Relaxed structures: Cs2LiMnH6

One point defect at a time was put into Cs2LiMnH6: H interstitial; Mn interstitial; He interstitial. The perfect cell has 30 atoms. Its lattice was held, and the atoms relaxed.

Cs2LiMnH6 (P-3), spin-polarized, relaxed in r2SCAN (VASP):
{"group": "P-3", "cell": {"a": 6.211, "c": 4.894}, "sites": [["Cs", "2d", "1/3", "2/3", 0.7654], ["H", "6g", 0.1246, 0.2496, 0.2969], ["Li", "1a", 0, 0, 0], ["Mn", "1b", 0, 0, 0.5]]}

Cs2LiMnH6 (started in P-3), spin-polarized, relaxed in PBEsol (VASP):
{"group": "P-3m1", "cell": {"a": 6.098, "c": 4.895}, "sites": [["Cs", "2d", "1/3", "2/3", 0.7627], ["H", "6i", 0.126, 0.252, 0.2959], ["Li", "1a", 0, 0, 0], ["Mn", "1b", 0, 0, 0.5]]}

Cs2LiMnH6 (started in P-3), spin-polarized, relaxed in AM05 (SIESTA):
{"group": "P-3m1", "cell": {"a": 6.185, "c": 4.984}, "sites": [["Cs", "2d", "1/3", "2/3", 0.7513], ["H", "6i", 0.1242, 0.2484, 0.2988], ["Li", "1a", 0, 0, 0], ["Mn", "1b", 0, 0, 0.5]]}

A neutral H interstitial in Cs2LiMnH6 (P-3), 30-atom cell, spin-polarized, relaxed in r2SCAN (VASP) (doubtful: the result may have an error that comes from the set-up or the analysis):
31
Lattice="3.1057 5.3793 -4.8942 3.1057 -5.3793 -4.8942 -6.2115 0 -4.8942" pbc="T T T"
Li -0.002 0.007 -14.659
Mn -0.038 -0.019 -12.213
H -1.211 -0.698 -11.232
H 1.116 -0.7 -11.219
H -0.035 1.315 -11.216
Li -0.074 -0.079 -9.764
Cs 3.151 -1.883 -8.713
Cs -3.101 -1.809 -8.63
Cs -0.01 3.609 -8.57
H 0.831 0.85 -8.438
H -1.974 -4.715 -8.295
H 0.103 -1.371 -8.324
H 5.021 0.661 -8.317
H -3.119 4.024 -8.322
H -1.098 0.578 -8.202
Mn 0.135 -0.037 -7.311
H 1.676 -0.059 -7.206
H -1.123 -0.601 -6.429
H 3.11 -4.033 -6.324
H -5.034 -0.658 -6.312
H 0.113 1.297 -6.304
H 1.953 4.707 -6.309
H 0.751 -0.975 -6.206
Cs -0.054 -3.675 -5.982
Cs -3.078 1.778 -6.021
Cs 3.182 1.868 -5.918
Li -0.029 0.001 -4.858
H -0.002 -1.356 -3.391
H 1.173 0.646 -3.414
H -1.165 0.652 -3.407
Mn 0.007 -0.005 -2.414

A neutral H interstitial in Cs2LiMnH6 (P-3), 30-atom cell, spin-polarized, relaxed in PBEsol (VASP) (doubtful: the result may have an error that comes from the set-up or the analysis):
31
Lattice="3.049 5.281 -4.8948 3.049 -5.281 -4.8948 -6.0979 0 -4.8948" pbc="T T T"
Li -0.007 0.016 -14.653
Mn -0.042 -0.029 -12.21
H -1.206 -0.7 -11.222
H 1.103 -0.707 -11.213
H -0.03 1.29 -11.203
Li -0.07 -0.081 -9.762
Cs 3.095 -1.858 -8.71
Cs -3.045 -1.783 -8.607
Cs -0.014 3.559 -8.563
H 0.805 0.874 -8.428
H -1.935 -4.623 -8.292
H 0.096 -1.366 -8.303
H 4.913 0.648 -8.316
H -3.059 3.932 -8.329
H -1.103 0.571 -8.2
Mn 0.131 -0.029 -7.315
H 1.677 -0.028 -7.266
H -1.108 -0.608 -6.424
H 3.051 -3.948 -6.317
H -4.93 -0.649 -6.305
H 0.107 1.305 -6.325
H 1.909 4.608 -6.306
H 0.782 -0.96 -6.222
Cs -0.051 -3.611 -5.994
Cs -3.024 1.742 -6.039
Cs 3.121 1.833 -5.922
Li -0.031 0.005 -4.861
H -0.003 -1.343 -3.4
H -1.154 0.649 -3.41
H 1.166 0.632 -3.42
Mn 0.008 -0.006 -2.413

A neutral Mn interstitial in Cs2LiMnH6 (P-3), 30-atom cell, spin-polarized, relaxed in r2SCAN (VASP):
31
Lattice="3.1057 5.3793 -4.8942 3.1057 -5.3793 -4.8942 -6.2115 0 -4.8942" pbc="T T T"
Mn -0.105 -0.077 -12.39
H 1.102 -0.649 -11.383
H -0.093 1.291 -11.402
H -1.17 -0.71 -11.263
Li -0.011 0.001 -9.887
Li -2.416 4.271 -9.771
H -2.148 -4.862 -8.682
Cs 3.075 -1.845 -8.644
Cs -3.103 -1.53 -8.595
H -0.04 -1.281 -8.362
Cs 0.246 3.588 -8.35
H 1.174 0.676 -8.35
H 4.754 0.653 -8.283
H -1.126 0.767 -8.334
H -3.135 3.771 -8.207
Mn 0.004 0.038 -7.342
H -4.804 -0.696 -6.451
H 3.156 -3.787 -6.394
H 1.137 -0.691 -6.356
Cs -0.293 -3.508 -6.331
H -1.165 -0.609 -6.338
H 0.053 1.351 -6.313
Cs 3.099 1.613 -6.142
Cs -3.09 1.829 -6.005
H 2.17 4.749 -6.017
Mn 2.536 -4.513 -4.897
Li 0.011 0.005 -4.795
H 1.152 0.715 -3.405
H 0.068 -1.28 -3.295
H -1.127 0.661 -3.299
Mn 0.087 0.058 -2.293

A neutral Mn interstitial in Cs2LiMnH6 (P-3), 30-atom cell, spin-polarized, relaxed in PBEsol (VASP):
31
Lattice="3.049 5.281 -4.8948 3.049 -5.281 -4.8948 -6.0979 0 -4.8948" pbc="T T T"
Mn -0.107 -0.073 -12.417
H 1.092 -0.627 -11.418
H -0.089 1.28 -11.444
H -1.157 -0.703 -11.3
Li 0 0.017 -9.89
Li -2.384 4.182 -9.776
H -2.144 -4.707 -8.709
Cs 3.011 -1.815 -8.626
Cs -3.031 -1.523 -8.598
H -0.028 -1.264 -8.38
H 1.161 0.665 -8.361
H -1.111 0.763 -8.356
H 4.646 0.614 -8.306
Cs 0.228 3.517 -8.312
H -3.04 3.675 -8.18
Mn 0 0.038 -7.344
H -4.714 -0.742 -6.477
H 3.126 -3.709 -6.373
Cs -0.252 -3.436 -6.339
H 1.123 -0.684 -6.349
H -1.154 -0.605 -6.328
H 0.049 1.333 -6.295
Cs 3.038 1.573 -6.181
Cs -3.027 1.779 -6.012
H 2.08 4.721 -5.998
Mn 2.477 -4.411 -4.898
Li 0.017 0.001 -4.796
H 1.148 0.705 -3.366
H -1.109 0.646 -3.266
H 0.059 -1.269 -3.248
Mn 0.09 0.06 -2.264

A neutral Mn interstitial in Cs2LiMnH6 (P-3), 30-atom cell, spin-polarized, relaxed in AM05 (SIESTA):
31
Lattice="3.0923 5.356 -4.9835 3.0923 -5.356 -4.9835 -6.1846 0 -4.9835" pbc="T T T"
Mn -0.097 -0.066 -12.66
H 1.111 -0.612 -11.664
H -0.073 1.285 -11.685
H -1.153 -0.7 -11.548
Li 0.003 0.016 -10.073
Li -2.427 4.238 -9.954
H -2.193 -4.749 -8.865
Cs 3.063 -1.841 -8.731
Cs -3.09 -1.558 -8.689
H -0.035 -1.268 -8.519
H 4.753 0.625 -8.484
H 1.163 0.664 -8.5
H -1.117 0.755 -8.495
Cs 0.226 3.549 -8.426
H -3.072 3.756 -8.33
Mn 0.001 0.035 -7.477
H -4.812 -0.75 -6.59
H 3.161 -3.794 -6.468
Cs -0.225 -3.473 -6.475
H 1.122 -0.69 -6.473
H -1.157 -0.604 -6.456
H 0.052 1.334 -6.425
Cs 3.089 1.574 -6.356
Cs -3.073 1.807 -6.177
H 2.091 4.833 -6.105
Mn 2.543 -4.499 -4.986
Li 0.008 0.01 -4.881
H 1.14 0.707 -3.389
H 0.04 -1.276 -3.275
H -1.121 0.638 -3.289
Mn 0.079 0.055 -2.29

A neutral He interstitial in Cs2LiMnH6 (P-3), 30-atom cell, spin-polarized, relaxed in r2SCAN (VASP):
31
Lattice="3.1057 5.3793 -4.8942 3.1057 -5.3793 -4.8942 -6.2115 0 -4.8942" pbc="T T T"
Mn -0.124 0.011 -12.198
H -1.292 -0.655 -11.207
H 1.031 -0.648 -11.187
H -0.122 1.321 -11.203
Li -0.091 0.049 -9.75
Li 6.1 0.044 -9.747
Cs -3.207 -1.738 -8.855
Cs 3.004 -1.734 -8.62
H -2.065 -4.676 -8.284
H -0.081 -1.284 -8.295
H -1.234 0.723 -8.285
H 1.101 0.741 -8.316
H 4.938 0.709 -8.296
Cs -0.1 3.646 -8.289
H -3.216 4.053 -8.315
Mn -0.051 0.062 -7.305
H 2.987 -3.938 -6.308
H -5.201 -0.558 -6.31
H -1.185 -0.591 -6.306
H 1.109 -0.613 -6.312
H -0.057 1.395 -6.297
H 1.832 4.805 -6.295
He -3.202 -1.739 -6.117
Cs -0.161 -3.5 -6.003
Cs -3.2 1.784 -6.005
Cs 3.059 1.89 -6.002
Li -0.1 0.083 -4.853
H -0.108 -1.252 -3.39
H 1.053 0.748 -3.401
H -1.292 0.76 -3.417
Mn -0.126 0.101 -2.409

A neutral He interstitial in Cs2LiMnH6 (P-3), 30-atom cell, spin-polarized, relaxed in PBEsol (VASP):
31
Lattice="3.049 5.281 -4.8948 3.049 -5.281 -4.8948 -6.0979 0 -4.8948" pbc="T T T"
Mn -0.125 0.001 -12.202
H -1.282 -0.647 -11.197
H 1.026 -0.639 -11.186
H -0.119 1.301 -11.204
Li -0.091 0.043 -9.751
Li 5.985 0.057 -9.751
Cs -3.147 -1.704 -8.832
Cs 2.95 -1.703 -8.61
H -2.025 -4.579 -8.286
H -0.085 -1.275 -8.3
H -1.219 0.705 -8.286
H 1.097 0.735 -8.33
H 4.84 0.71 -8.3
Cs -0.096 3.577 -8.28
H -3.156 3.962 -8.331
Mn -0.038 0.059 -7.307
H 2.933 -3.845 -6.302
H -1.167 -0.586 -6.309
H 1.103 -0.616 -6.302
H -5.109 -0.547 -6.308
H -0.058 1.376 -6.291
H 1.788 4.714 -6.291
He -3.151 -1.704 -6.098
Cs -0.157 -3.441 -6.019
Cs -3.138 1.755 -6.019
Cs 3 1.858 -6.018
Li -0.091 0.07 -4.856
H -0.1 -1.236 -3.39
H 1.048 0.735 -3.405
H -1.285 0.753 -3.436
Mn -0.132 0.11 -2.412
